Relaxed structures from a DFT study of Co substituting for Si at the coincidence interface of B20 CoSi(001) with two sheets of graphene

They can include metastable forms and reference structures, such as a clean host or a free molecule. Learned potentials proposed many of the starting structures, and made any amorphous part.

A periodic cell (C60Co49Si47, net moment 5.5 μB), relaxed in r2SCAN+rVV10 with the first 46 atoms held:
156
Lattice="8.7486 0 0 0 8.7486 0 1.9064 1.4703 21.3063" pbc="T T T"
C 3.593 1.201 15.536
C 2.238 1.596 15.544
C 1.842 2.95 15.548
C 3.99 8.596 15.549
C 5.925 1.786 15.564
C 4.571 2.179 15.555
C 8.259 2.369 15.584
C 6.903 2.764 15.576
C 9.238 3.348 15.565
C 4.177 3.535 15.566
C 2.821 3.928 15.556
C 6.508 4.119 15.555
C 5.155 4.514 15.559
C 8.843 4.702 15.559
C 7.488 5.097 15.554
C 2.426 5.284 15.564
C 9.821 5.679 15.573
C 4.761 5.868 15.554
C 3.407 6.262 15.568
C 7.092 6.451 15.572
C 5.738 6.847 15.556
C 9.427 7.034 15.595
C 8.072 7.43 15.605
C 3.01 7.617 15.573
C 1.655 8.012 15.579
C 5.343 8.201 15.555
C 7.677 8.786 15.586
C 6.32 9.18 15.57
C 10.008 9.366 15.568
C 8.655 9.762 15.577
Co 3.533 2.921 18.769
Co 7.903 2.899 18.754
Si 2.714 5.113 18.761
Si 7.092 5.099 18.757
Co 3.523 7.294 18.759
Co 7.903 7.28 18.751
Si 2.715 9.491 18.763
Si 7.088 9.472 18.757
Si 5.713 2.848 19.347
Si 10.085 2.848 19.347
Si 5.711 7.226 19.334
Si 10.083 7.224 19.342
Co 4.876 5.074 19.565
Co 9.248 5.068 19.566
Co 4.873 9.445 19.571
Co 9.249 9.444 19.57
Co 3.853 0.467 0.44
Co 8.228 0.469 0.44
Si 2.966 2.709 0.378
Si 7.341 2.706 0.379
Co 3.855 4.842 0.438
Co 8.228 4.842 0.439
Si 2.966 7.081 0.38
Si 7.341 7.08 0.38
Co 1.659 1.392 1.724
Co 6.03 1.388 1.722
Co 1.66 5.764 1.723
Co 6.031 5.763 1.721
Si 0.791 3.535 1.779
Si 5.163 3.531 1.779
Si 0.79 7.909 1.778
Si 5.164 7.907 1.779
Si 3.798 1.345 2.584
Si 8.172 1.346 2.583
Co 2.931 3.582 2.638
Co 7.298 3.578 2.632
Si 3.801 5.721 2.583
Si 8.172 5.72 2.58
Co 2.929 7.96 2.638
Co 7.3 7.956 2.631
Co 0.744 2.665 3.912
Co 5.109 2.652 3.921
Co 0.743 7.037 3.909
Co 5.112 7.042 3.918
Si 1.612 0.528 3.963
Si 5.984 0.523 3.964
Si 1.612 4.901 3.96
Si 5.986 4.9 3.959
Co 8.222 0.477 4.818
Si 2.98 2.722 4.782
Si 7.356 2.71 4.766
Co 3.855 4.857 4.822
Co 8.214 4.859 4.814
Si 2.977 7.088 4.771
Si 7.353 7.085 4.762
Co 3.846 0.494 4.855
Co 1.682 1.407 6.107
Co 6.042 1.409 6.102
Si 0.786 3.548 6.147
Co 1.67 5.766 6.098
Co 6.049 5.778 6.102
Si 5.152 3.535 6.17
Si 0.79 7.911 6.16
Si 5.159 7.924 6.171
Si 8.169 1.327 6.959
Co 2.918 3.582 7.01
Co 7.29 3.577 6.974
Si 3.801 5.728 6.96
Si 8.19 5.713 6.968
Co 7.296 7.937 6.979
Co 2.918 7.955 6.967
Si 3.756 1.361 7.073
Co 9.474 2.633 8.235
Co 5.153 2.653 8.277
Co 0.787 7.018 8.27
Co 5.159 7.014 8.258
Si 1.648 4.852 8.522
Si 6.03 4.872 8.527
Si 6.014 9.237 8.523
Si 1.66 9.261 8.533
Si 7.345 2.626 9.091
Co 3.853 4.804 9.086
Co 8.214 4.794 9.097
Si 3.006 6.995 9.094
Si 7.374 7.002 9.101
Co 8.203 9.171 9.088
Co 2.889 2.607 9.207
Co 3.861 9.127 9.155
C 3.516 1.112 12.2
C 3.12 2.47 12.166
C 1.764 2.866 12.199
C 5.455 3.053 12.238
C 4.102 3.448 12.184
C 1.37 4.221 12.22
C 3.704 4.804 12.203
C 2.348 5.199 12.228
C 4.873 9.467 12.229
C 7.203 1.304 12.3
C 5.85 1.7 12.254
C 9.536 1.887 12.261
C 8.183 2.283 12.295
C 7.786 3.637 12.276
C 6.431 4.032 12.276
C 8.765 4.617 12.251
C 6.037 5.385 12.28
C 4.684 5.783 12.26
C 8.37 5.972 12.284
C 7.014 6.365 12.3
C 1.953 6.552 12.276
C 9.348 6.949 12.293
C 4.288 7.135 12.287
C 2.933 7.53 12.286
C 6.619 7.719 12.301
C 5.266 8.113 12.279
C 8.953 8.303 12.302
C 7.599 8.699 12.305
C 2.536 8.884 12.262
C 1.184 9.282 12.278
Si 3.519 2.004 20.882
Si 7.894 1.998 20.879
Co 7.006 4.149 20.87
Co 2.632 4.156 20.873
Si 3.52 6.379 20.878
Si 7.894 6.375 20.875
Co 2.631 8.528 20.872
Co 7.005 8.523 20.87

A periodic cell (C60Co49Si47, net moment 5.4 μB), relaxed in r2SCAN+rVV10 with the first 46 atoms held:
156
Lattice="8.7486 0 0 0 8.7486 0 1.9064 1.4703 21.3063" pbc="T T T"
C 3.593 1.201 15.536
C 2.238 1.596 15.544
C 1.842 2.95 15.548
C 3.99 8.596 15.549
C 5.925 1.786 15.564
C 4.571 2.179 15.555
C 8.259 2.369 15.584
C 6.903 2.764 15.576
C 9.238 3.348 15.565
C 4.177 3.535 15.566
C 2.821 3.928 15.556
C 6.508 4.119 15.555
C 5.155 4.514 15.559
C 8.843 4.702 15.559
C 7.488 5.097 15.554
C 2.426 5.284 15.564
C 9.821 5.679 15.573
C 4.761 5.868 15.554
C 3.407 6.262 15.568
C 7.092 6.451 15.572
C 5.738 6.847 15.556
C 9.427 7.034 15.595
C 8.072 7.43 15.605
C 3.01 7.617 15.573
C 1.655 8.012 15.579
C 5.343 8.201 15.555
C 7.677 8.786 15.586
C 6.32 9.18 15.57
C 10.008 9.366 15.568
C 8.655 9.762 15.577
Co 3.533 2.921 18.769
Co 7.903 2.899 18.754
Si 2.714 5.113 18.761
Si 7.092 5.099 18.757
Co 3.523 7.294 18.759
Co 7.903 7.28 18.751
Si 2.715 9.491 18.763
Si 7.088 9.472 18.757
Si 5.713 2.848 19.347
Si 10.085 2.848 19.347
Si 5.711 7.226 19.334
Si 10.083 7.224 19.342
Co 4.876 5.074 19.565
Co 9.248 5.068 19.566
Co 4.873 9.445 19.571
Co 9.249 9.444 19.57
Co 3.854 0.467 0.439
Co 8.227 0.468 0.44
Si 2.967 2.707 0.377
Si 7.341 2.706 0.379
Co 3.856 4.841 0.437
Co 8.228 4.841 0.439
Si 2.967 7.079 0.378
Si 7.341 7.08 0.379
Co 1.659 1.389 1.723
Co 6.034 1.389 1.723
Co 1.657 5.764 1.721
Co 6.035 5.761 1.72
Si 0.79 3.532 1.777
Si 5.166 3.532 1.777
Si 0.789 7.907 1.778
Si 5.166 7.906 1.777
Si 3.799 1.344 2.582
Si 8.172 1.343 2.585
Co 2.925 3.578 2.631
Co 7.307 3.58 2.636
Si 3.799 5.718 2.579
Si 8.175 5.72 2.581
Co 2.925 7.955 2.631
Co 7.305 7.957 2.635
Co 0.737 2.653 3.918
Co 5.118 2.663 3.91
Co 0.74 7.039 3.917
Co 5.117 7.036 3.908
Si 1.61 0.522 3.963
Si 5.989 0.525 3.962
Si 1.613 4.899 3.958
Si 5.988 4.899 3.957
Co 3.849 0.474 4.818
Co 8.222 0.492 4.849
Si 2.982 2.709 4.764
Si 7.356 2.716 4.778
Co 3.841 4.856 4.812
Co 8.229 4.853 4.819
Si 2.981 7.084 4.761
Si 7.352 7.087 4.768
Co 1.673 1.405 6.101
Co 6.053 1.407 6.105
Si 5.16 3.546 6.146
Co 1.68 5.774 6.101
Co 6.045 5.764 6.094
Si 0.782 3.532 6.166
Si 0.786 7.922 6.168
Si 5.165 7.91 6.158
Si 3.796 1.33 6.96
Co 2.92 3.578 6.974
Co 7.293 3.578 7.001
Si 3.818 5.713 6.969
Si 8.178 5.723 6.953
Co 2.926 7.939 6.978
Co 7.292 7.945 6.966
Si 8.132 1.351 7.064
Co 5.099 2.638 8.236
Co 0.781 2.64 8.268
Co 0.789 7.006 8.253
Co 5.161 7.016 8.269
Si 6.021 4.848 8.522
Si 1.661 4.864 8.525
Si 1.643 9.231 8.525
Si 6.032 9.259 8.523
Si 2.969 2.635 9.098
Co 3.836 4.804 9.11
Co 8.235 4.784 9.065
Si 3.001 7.016 9.104
Si 7.382 6.971 9.087
Co 8.231 9.1 9.144
Co 3.832 9.186 9.095
Co 7.271 2.587 9.185
C 8.198 2.303 12.248
C 7.8 3.657 12.232
C 1.386 4.24 12.241
C 8.781 4.637 12.23
C 3.719 4.823 12.244
C 3.531 1.135 12.272
C 7.217 1.324 12.265
C 5.863 1.719 12.264
C 9.552 1.908 12.257
C 3.136 2.49 12.265
C 1.781 2.886 12.251
C 5.468 3.073 12.26
C 4.115 3.468 12.257
C 6.445 4.053 12.254
C 2.363 5.218 12.254
C 6.051 5.406 12.268
C 4.698 5.803 12.27
C 8.385 5.992 12.259
C 7.029 6.385 12.276
C 1.968 6.572 12.278
C 9.363 6.969 12.276
C 4.303 7.155 12.297
C 2.948 7.551 12.297
C 6.634 7.739 12.285
C 5.28 8.133 12.287
C 8.968 8.323 12.275
C 7.613 8.718 12.273
C 2.552 8.905 12.289
C 1.199 9.302 12.276
C 4.886 9.488 12.267
Si 3.519 2.003 20.882
Si 7.894 1.999 20.879
Co 7.007 4.149 20.87
Co 2.632 4.155 20.872
Si 3.521 6.379 20.877
Si 7.895 6.374 20.875
Co 2.631 8.527 20.871
Co 7.006 8.523 20.87

A periodic cell (C60Co49Si47, net moment 5.8 μB), relaxed in r2SCAN+rVV10 with the first 46 atoms held:
156
Lattice="8.7486 0 0 0 8.7486 0 1.9064 1.4703 21.3063" pbc="T T T"
C 3.593 1.201 15.536
C 2.238 1.596 15.544
C 1.842 2.95 15.548
C 3.99 8.596 15.549
C 5.925 1.786 15.564
C 4.571 2.179 15.555
C 8.259 2.369 15.584
C 6.903 2.764 15.576
C 9.238 3.348 15.565
C 4.177 3.535 15.566
C 2.821 3.928 15.556
C 6.508 4.119 15.555
C 5.155 4.514 15.559
C 8.843 4.702 15.559
C 7.488 5.097 15.554
C 2.426 5.284 15.564
C 9.821 5.679 15.573
C 4.761 5.868 15.554
C 3.407 6.262 15.568
C 7.092 6.451 15.572
C 5.738 6.847 15.556
C 9.427 7.034 15.595
C 8.072 7.43 15.605
C 3.01 7.617 15.573
C 1.655 8.012 15.579
C 5.343 8.201 15.555
C 7.677 8.786 15.586
C 6.32 9.18 15.57
C 10.008 9.366 15.568
C 8.655 9.762 15.577
Co 3.533 2.921 18.769
Co 7.903 2.899 18.754
Si 2.714 5.113 18.761
Si 7.092 5.099 18.757
Co 3.523 7.294 18.759
Co 7.903 7.28 18.751
Si 2.715 9.491 18.763
Si 7.088 9.472 18.757
Si 5.713 2.848 19.347
Si 10.085 2.848 19.347
Si 5.711 7.226 19.334
Si 10.083 7.224 19.342
Co 4.876 5.074 19.565
Co 9.248 5.068 19.566
Co 4.873 9.445 19.571
Co 9.249 9.444 19.57
Co 3.853 0.468 0.436
Co 8.227 0.469 0.437
Si 2.966 2.707 0.375
Si 7.34 2.706 0.377
Co 3.854 4.842 0.433
Co 8.227 4.843 0.434
Si 2.966 7.08 0.376
Si 7.34 7.08 0.377
Co 1.656 1.392 1.72
Co 6.03 1.388 1.718
Co 1.654 5.765 1.719
Co 6.03 5.763 1.715
Si 0.787 3.535 1.773
Si 5.162 3.531 1.773
Si 0.787 7.908 1.776
Si 5.163 7.907 1.773
Si 3.798 1.344 2.579
Si 8.169 1.344 2.579
Co 2.925 3.583 2.628
Co 7.298 3.579 2.627
Si 3.797 5.719 2.574
Si 8.17 5.72 2.578
Co 2.926 7.955 2.627
Co 7.298 7.955 2.628
Si 1.605 0.522 3.95
Co 0.731 2.666 3.902
Co 5.113 2.658 3.91
Co 0.736 7.041 3.909
Co 5.114 7.033 3.903
Si 5.986 0.523 3.959
Si 1.603 4.901 3.954
Si 5.983 4.896 3.952
Co 3.848 0.488 4.818
Co 8.219 0.474 4.821
Si 2.976 2.716 4.757
Si 7.349 2.707 4.767
Co 3.845 4.851 4.815
Co 8.209 4.858 4.81
Si 2.978 7.083 4.755
Si 7.351 7.087 4.766
Co 1.659 1.419 6.064
Co 6.043 1.396 6.11
Si 0.769 3.556 6.149
Co 1.668 5.773 6.086
Co 6.041 5.772 6.09
Si 5.16 7.905 6.146
Si 5.15 3.532 6.157
Si 0.788 7.93 6.192
Co 2.953 7.918 6.938
Si 3.749 1.332 6.984
Si 8.202 1.327 6.982
Co 2.894 3.582 6.967
Co 7.273 3.566 6.973
Si 3.796 5.704 6.959
Si 8.164 5.71 6.959
Co 7.277 7.949 6.987
Co 5.113 2.631 8.253
Co 9.486 2.683 8.265
Co 5.127 7.01 8.252
Co 9.474 6.995 8.255
Co 1.669 9.256 8.443
Si 1.617 4.878 8.541
Si 5.984 4.86 8.526
Si 6.001 9.236 8.513
Si 2.947 2.631 9.102
Si 7.328 2.66 9.11
Co 3.801 4.805 9.095
Co 8.167 4.815 9.09
Si 2.936 6.997 9.058
Si 7.325 6.992 9.104
Co 3.838 9.148 9.145
Co 8.186 9.193 9.118
C 5.045 0.899 12.277
C 8.732 1.086 12.297
C 7.376 1.48 12.303
C 2.315 1.67 12.305
C 9.71 2.065 12.305
C 4.649 2.253 12.286
C 3.295 2.648 12.297
C 6.982 2.835 12.298
C 5.628 3.23 12.28
C 9.316 3.419 12.31
C 7.962 3.813 12.304
C 2.898 4.002 12.283
C 1.545 4.398 12.301
C 5.234 4.585 12.26
C 3.878 4.981 12.254
C 7.566 5.168 12.298
C 6.211 5.563 12.28
C 1.15 5.752 12.3
C 8.545 6.147 12.313
C 3.483 6.336 12.271
C 2.128 6.731 12.286
C 5.815 6.917 12.284
C 4.462 7.313 12.272
C 8.149 7.5 12.319
C 6.793 7.896 12.308
C 1.732 8.085 12.294
C 9.127 8.479 12.302
C 4.065 8.668 12.264
C 2.709 9.064 12.285
C 6.398 9.25 12.3
Si 3.519 2.004 20.88
Si 7.893 1.999 20.877
Co 7.006 4.149 20.868
Co 2.631 4.155 20.87
Si 3.519 6.379 20.876
Si 7.893 6.375 20.872
Co 2.63 8.528 20.87
Co 7.005 8.523 20.868

A periodic cell (C60Co48Si48), relaxed in r2SCAN+rVV10 with the first 46 atoms held:
156
Lattice="8.7486 0 0 0 8.7486 0 1.9064 1.4703 21.3063" pbc="T T T"
C 3.593 1.201 15.536
C 2.238 1.596 15.544
C 1.842 2.95 15.548
C 3.99 8.596 15.549
C 5.925 1.786 15.564
C 4.571 2.179 15.555
C 8.259 2.369 15.584
C 6.903 2.764 15.576
C 9.238 3.348 15.565
C 4.177 3.535 15.566
C 2.821 3.928 15.556
C 6.508 4.119 15.555
C 5.155 4.514 15.559
C 8.843 4.702 15.559
C 7.488 5.097 15.554
C 2.426 5.284 15.564
C 9.821 5.679 15.573
C 4.761 5.868 15.554
C 3.407 6.262 15.568
C 7.092 6.451 15.572
C 5.738 6.847 15.556
C 9.427 7.034 15.595
C 8.072 7.43 15.605
C 3.01 7.617 15.573
C 1.655 8.012 15.579
C 5.343 8.201 15.555
C 7.677 8.786 15.586
C 6.32 9.18 15.57
C 10.008 9.366 15.568
C 8.655 9.762 15.577
Co 3.533 2.921 18.769
Co 7.903 2.899 18.754
Si 2.714 5.113 18.761
Si 7.092 5.099 18.757
Co 3.523 7.294 18.759
Co 7.903 7.28 18.751
Si 2.715 9.491 18.763
Si 7.088 9.472 18.757
Si 5.713 2.848 19.347
Si 10.085 2.848 19.347
Si 5.711 7.226 19.334
Si 10.083 7.224 19.342
Co 4.876 5.074 19.565
Co 9.248 5.068 19.566
Co 4.873 9.445 19.571
Co 9.249 9.444 19.57
Co 3.856 0.489 0.421
Co 8.23 0.489 0.422
Si 2.976 2.717 0.366
Si 7.35 2.716 0.368
Co 3.856 4.863 0.42
Co 8.229 4.863 0.42
Si 2.977 7.09 0.368
Si 7.35 7.09 0.369
Co 1.656 1.4 1.707
Co 6.03 1.399 1.706
Co 1.656 5.774 1.707
Co 6.03 5.772 1.705
Si 0.789 3.545 1.754
Si 5.163 3.543 1.753
Si 0.789 7.919 1.754
Si 5.163 7.917 1.753
Si 3.797 1.355 2.562
Si 8.171 1.355 2.562
Co 2.927 3.59 2.611
Co 7.301 3.59 2.611
Si 3.797 5.729 2.562
Si 8.171 5.729 2.562
Co 2.927 7.964 2.611
Co 7.301 7.964 2.611
Si 1.61 0.537 3.94
Si 5.984 0.536 3.94
Co 0.74 2.676 3.891
Co 5.114 2.676 3.891
Si 1.61 4.911 3.94
Si 5.983 4.91 3.94
Co 5.113 7.05 3.89
Co 0.739 7.05 3.89
Si 2.976 2.722 4.75
Si 7.35 2.722 4.748
Si 2.975 7.095 4.749
Si 7.35 7.096 4.748
Co 3.842 0.492 4.796
Co 8.218 0.492 4.795
Co 3.842 4.865 4.797
Co 8.217 4.866 4.796
Co 1.669 1.404 6.082
Co 6.042 1.403 6.08
Si 5.162 3.548 6.136
Si 0.789 3.55 6.136
Co 1.668 5.776 6.082
Co 6.041 5.776 6.08
Si 0.788 7.924 6.133
Si 5.162 7.923 6.134
Si 3.804 1.341 6.949
Si 8.178 1.348 6.943
Si 3.803 5.715 6.949
Si 8.175 5.72 6.946
Co 7.296 7.953 6.949
Co 2.922 3.575 6.958
Co 7.296 3.577 6.953
Co 2.921 7.949 6.952
Co 0.782 2.668 8.245
Co 5.154 2.663 8.243
Co 0.779 7.039 8.239
Co 5.154 7.038 8.24
Si 1.614 4.887 8.47
Si 5.987 4.887 8.465
Si 1.623 9.261 8.464
Si 5.995 9.258 8.468
Si 7.37 2.63 9.047
Co 8.175 4.831 9.046
Si 2.993 6.998 9.048
Si 7.369 7.013 9.047
Co 8.192 9.207 9.039
Si 2.998 2.621 9.054
Co 3.807 4.819 9.054
Co 3.813 9.188 9.051
C 5.02 0.903 12.244
C 5.602 3.234 12.244
C 7.937 3.817 12.249
C 2.873 4.006 12.244
C 5.209 4.589 12.224
C 3.853 4.985 12.219
C 7.54 5.172 12.249
C 6.186 5.567 12.241
C 3.458 6.341 12.24
C 5.79 6.921 12.248
C 4.436 7.317 12.241
C 4.04 8.672 12.228
C 2.684 9.068 12.242
C 8.707 1.09 12.252
C 7.351 1.484 12.263
C 2.289 1.674 12.259
C 9.685 2.069 12.257
C 4.624 2.257 12.254
C 3.27 2.652 12.257
C 6.956 2.838 12.253
C 9.291 3.423 12.26
C 1.52 4.402 12.26
C 1.125 5.756 12.264
C 8.52 6.151 12.272
C 2.103 6.735 12.254
C 8.123 7.505 12.28
C 6.768 7.9 12.27
C 1.707 8.089 12.256
C 9.102 8.483 12.262
C 6.373 9.254 12.266
Si 3.523 2.02 20.865
Si 7.896 2.015 20.861
Co 2.641 4.163 20.856
Co 7.017 4.157 20.855
Si 3.524 6.395 20.861
Si 7.897 6.39 20.858
Co 2.64 8.535 20.856
Co 7.016 8.53 20.854

A periodic cell (C60Co49Si47, net moment 5.5 μB), relaxed in r2SCAN+rVV10 with the first 46 atoms held:
156
Lattice="8.7486 0 0 0 8.7486 0 1.9064 1.4703 21.3063" pbc="T T T"
C 3.593 1.201 15.536
C 2.238 1.596 15.544
C 1.842 2.95 15.548
C 3.99 8.596 15.549
C 5.925 1.786 15.564
C 4.571 2.179 15.555
C 8.259 2.369 15.584
C 6.903 2.764 15.576
C 9.238 3.348 15.565
C 4.177 3.535 15.566
C 2.821 3.928 15.556
C 6.508 4.119 15.555
C 5.155 4.514 15.559
C 8.843 4.702 15.559
C 7.488 5.097 15.554
C 2.426 5.284 15.564
C 9.821 5.679 15.573
C 4.761 5.868 15.554
C 3.407 6.262 15.568
C 7.092 6.451 15.572
C 5.738 6.847 15.556
C 9.427 7.034 15.595
C 8.072 7.43 15.605
C 3.01 7.617 15.573
C 1.655 8.012 15.579
C 5.343 8.201 15.555
C 7.677 8.786 15.586
C 6.32 9.18 15.57
C 10.008 9.366 15.568
C 8.655 9.762 15.577
Co 3.533 2.921 18.769
Co 7.903 2.899 18.754
Si 2.714 5.113 18.761
Si 7.092 5.099 18.757
Co 3.523 7.294 18.759
Co 7.903 7.28 18.751
Si 2.715 9.491 18.763
Si 7.088 9.472 18.757
Si 5.713 2.848 19.347
Si 10.085 2.848 19.347
Si 5.711 7.226 19.334
Si 10.083 7.224 19.342
Co 4.876 5.074 19.565
Co 9.248 5.068 19.566
Co 4.873 9.445 19.571
Co 9.249 9.444 19.57
Co 3.854 0.466 0.439
Co 8.228 0.468 0.441
Si 2.966 2.707 0.377
Si 7.34 2.706 0.38
Co 3.855 4.842 0.437
Co 8.227 4.841 0.439
Si 2.966 7.079 0.379
Si 7.341 7.08 0.38
Co 1.657 1.389 1.722
Co 6.033 1.388 1.722
Co 1.656 5.762 1.722
Co 6.032 5.763 1.722
Si 0.789 3.533 1.779
Si 5.164 3.533 1.776
Si 0.789 7.905 1.779
Si 5.165 7.906 1.778
Si 3.797 1.344 2.58
Si 8.175 1.346 2.582
Co 2.926 3.581 2.63
Co 7.302 3.584 2.638
Si 3.798 5.718 2.582
Si 8.171 5.717 2.583
Co 2.924 7.951 2.631
Co 7.304 7.954 2.638
Co 0.737 2.667 3.917
Co 5.117 2.661 3.908
Co 0.734 7.024 3.92
Co 5.117 7.036 3.911
Si 1.612 0.523 3.958
Si 5.986 0.524 3.959
Si 1.61 4.896 3.963
Si 5.985 4.9 3.962
Co 3.839 0.483 4.812
Co 8.229 0.479 4.819
Si 2.979 2.711 4.761
Si 7.35 2.711 4.769
Co 3.847 4.85 4.819
Si 2.981 7.082 4.765
Si 7.354 7.092 4.78
Co 8.22 4.864 4.854
Co 1.676 1.401 6.099
Co 6.042 1.389 6.096
Co 1.669 5.78 6.102
Co 6.055 5.779 6.106
Si 5.158 7.919 6.145
Si 0.785 3.547 6.171
Si 5.164 3.536 6.159
Si 0.779 7.905 6.167
Si 3.815 1.34 6.966
Si 8.175 1.35 6.951
Co 2.923 3.565 6.981
Co 7.29 3.575 6.966
Si 3.794 5.701 6.964
Co 7.29 7.949 7.004
Co 2.916 7.95 6.974
Si 8.129 5.726 7.074
Co 5.097 7.01 8.235
Co 0.788 2.63 8.254
Co 5.162 2.643 8.27
Co 0.778 7.018 8.272
Si 1.646 4.856 8.535
Si 6.034 4.883 8.539
Si 1.655 9.239 8.521
Si 6.017 9.224 8.512
Si 3.001 2.641 9.106
Si 7.386 2.602 9.086
Co 3.83 4.808 9.106
Si 2.967 7.01 9.1
Co 3.834 9.183 9.096
Co 8.224 9.156 9.056
Co 8.241 4.731 9.155
Co 7.266 6.96 9.19
C 8.789 4.643 12.246
C 8.395 5.999 12.236
C 7.038 6.392 12.237
C 6.642 7.747 12.235
C 7.623 8.727 12.248
C 3.539 1.143 12.272
C 7.227 1.333 12.277
C 5.873 1.728 12.27
C 9.56 1.916 12.286
C 8.207 2.311 12.296
C 3.145 2.498 12.279
C 1.79 2.894 12.275
C 5.477 3.081 12.283
C 4.124 3.475 12.275
C 7.809 3.665 12.278
C 6.454 4.06 12.286
C 1.395 4.248 12.26
C 3.727 4.83 12.257
C 2.372 5.226 12.261
C 6.06 5.413 12.269
C 4.707 5.81 12.268
C 1.977 6.58 12.273
C 9.373 6.976 12.257
C 4.311 7.163 12.279
C 2.957 7.558 12.288
C 5.288 8.141 12.257
C 8.978 8.331 12.26
C 2.561 8.913 12.286
C 1.208 9.31 12.282
C 4.895 9.496 12.254
Si 3.52 2.003 20.882
Si 7.894 1.999 20.879
Co 7.007 4.149 20.87
Co 2.631 4.154 20.872
Si 3.52 6.378 20.878
Si 7.894 6.375 20.875
Co 2.63 8.527 20.872
Co 7.006 8.523 20.87

A periodic cell (C60Co49Si47, net moment 5.5 μB), relaxed in r2SCAN+rVV10 with the first 46 atoms held:
156
Lattice="8.7486 0 0 0 8.7486 0 1.9064 1.4703 21.3063" pbc="T T T"
C 3.593 1.201 15.536
C 2.238 1.596 15.544
C 1.842 2.95 15.548
C 3.99 8.596 15.549
C 5.925 1.786 15.564
C 4.571 2.179 15.555
C 8.259 2.369 15.584
C 6.903 2.764 15.576
C 9.238 3.348 15.565
C 4.177 3.535 15.566
C 2.821 3.928 15.556
C 6.508 4.119 15.555
C 5.155 4.514 15.559
C 8.843 4.702 15.559
C 7.488 5.097 15.554
C 2.426 5.284 15.564
C 9.821 5.679 15.573
C 4.761 5.868 15.554
C 3.407 6.262 15.568
C 7.092 6.451 15.572
C 5.738 6.847 15.556
C 9.427 7.034 15.595
C 8.072 7.43 15.605
C 3.01 7.617 15.573
C 1.655 8.012 15.579
C 5.343 8.201 15.555
C 7.677 8.786 15.586
C 6.32 9.18 15.57
C 10.008 9.366 15.568
C 8.655 9.762 15.577
Co 3.533 2.921 18.769
Co 7.903 2.899 18.754
Si 2.714 5.113 18.761
Si 7.092 5.099 18.757
Co 3.523 7.294 18.759
Co 7.903 7.28 18.751
Si 2.715 9.491 18.763
Si 7.088 9.472 18.757
Si 5.713 2.848 19.347
Si 10.085 2.848 19.347
Si 5.711 7.226 19.334
Si 10.083 7.224 19.342
Co 4.876 5.074 19.565
Co 9.248 5.068 19.566
Co 4.873 9.445 19.571
Co 9.249 9.444 19.57
Co 3.854 0.468 0.44
Co 8.228 0.468 0.44
Si 2.966 2.709 0.377
Si 7.34 2.707 0.379
Co 3.853 4.843 0.438
Co 8.227 4.843 0.438
Si 2.966 7.081 0.379
Si 7.34 7.081 0.379
Co 1.66 1.39 1.723
Co 6.03 1.391 1.721
Co 1.658 5.765 1.724
Co 6.031 5.763 1.721
Si 0.79 3.535 1.778
Si 5.162 3.534 1.777
Si 0.791 7.909 1.778
Si 5.163 7.906 1.777
Si 3.8 1.349 2.582
Si 8.172 1.346 2.58
Co 2.93 3.586 2.636
Co 7.298 3.582 2.631
Si 3.796 5.719 2.583
Si 8.171 5.72 2.582
Co 2.933 7.957 2.637
Co 7.295 7.953 2.633
Co 0.741 2.665 3.908
Co 5.112 2.668 3.918
Co 0.742 7.04 3.911
Co 5.108 7.026 3.919
Si 1.611 0.527 3.958
Si 5.985 0.527 3.958
Si 1.612 4.902 3.962
Si 5.983 4.898 3.963
Co 3.853 0.483 4.82
Co 8.213 0.484 4.811
Si 2.975 2.717 4.769
Si 7.353 2.712 4.762
Co 8.221 4.851 4.818
Si 2.978 7.096 4.781
Si 7.355 7.085 4.765
Co 3.846 4.872 4.854
Co 1.668 1.393 6.095
Co 6.05 1.404 6.101
Co 1.678 5.784 6.106
Co 6.042 5.785 6.101
Si 0.783 7.923 6.146
Si 0.789 3.539 6.159
Si 5.158 3.552 6.17
Si 5.151 7.91 6.169
Si 8.188 1.34 6.965
Si 3.799 1.358 6.953
Co 2.916 3.583 6.966
Co 7.296 3.567 6.978
Si 8.169 5.703 6.961
Co 7.289 7.95 6.973
Co 2.914 7.957 7.006
Si 3.753 5.735 7.075
Co 9.473 7.012 8.235
Co 0.786 2.642 8.268
Co 5.161 2.641 8.255
Co 5.15 7.026 8.275
Si 1.664 4.889 8.538
Si 6.018 4.862 8.537
Si 1.643 9.229 8.516
Si 6.027 9.247 8.514
Si 3.007 2.622 9.091
Si 7.376 2.635 9.097
Co 8.212 4.801 9.093
Si 7.34 6.997 9.093
Co 3.853 9.184 9.068
Co 8.204 9.168 9.092
Co 3.862 4.748 9.161
Co 2.891 6.987 9.205
C 3.527 1.075 12.243
C 3.715 4.76 12.237
C 2.359 5.156 12.239
C 4.695 5.74 12.245
C 1.963 6.51 12.226
C 4.3 7.094 12.232
C 2.944 7.49 12.212
C 2.547 8.845 12.233
C 4.883 9.427 12.246
C 7.214 1.263 12.306
C 5.86 1.659 12.286
C 9.547 1.847 12.289
C 8.194 2.242 12.317
C 3.132 2.429 12.268
C 1.777 2.825 12.274
C 5.465 3.012 12.291
C 4.111 3.406 12.27
C 7.797 3.596 12.304
C 6.442 3.991 12.303
C 1.382 4.179 12.264
C 8.776 4.574 12.268
C 6.047 5.344 12.281
C 8.38 5.93 12.267
C 7.025 6.324 12.28
C 9.358 6.907 12.253
C 6.63 7.678 12.276
C 5.277 8.072 12.253
C 8.964 8.262 12.266
C 7.609 8.658 12.285
C 1.194 9.241 12.264
Si 3.52 2.004 20.882
Si 7.894 1.999 20.879
Co 7.006 4.15 20.869
Co 2.631 4.156 20.872
Si 3.52 6.38 20.878
Si 7.893 6.375 20.875
Co 2.631 8.528 20.872
Co 7.005 8.523 20.87
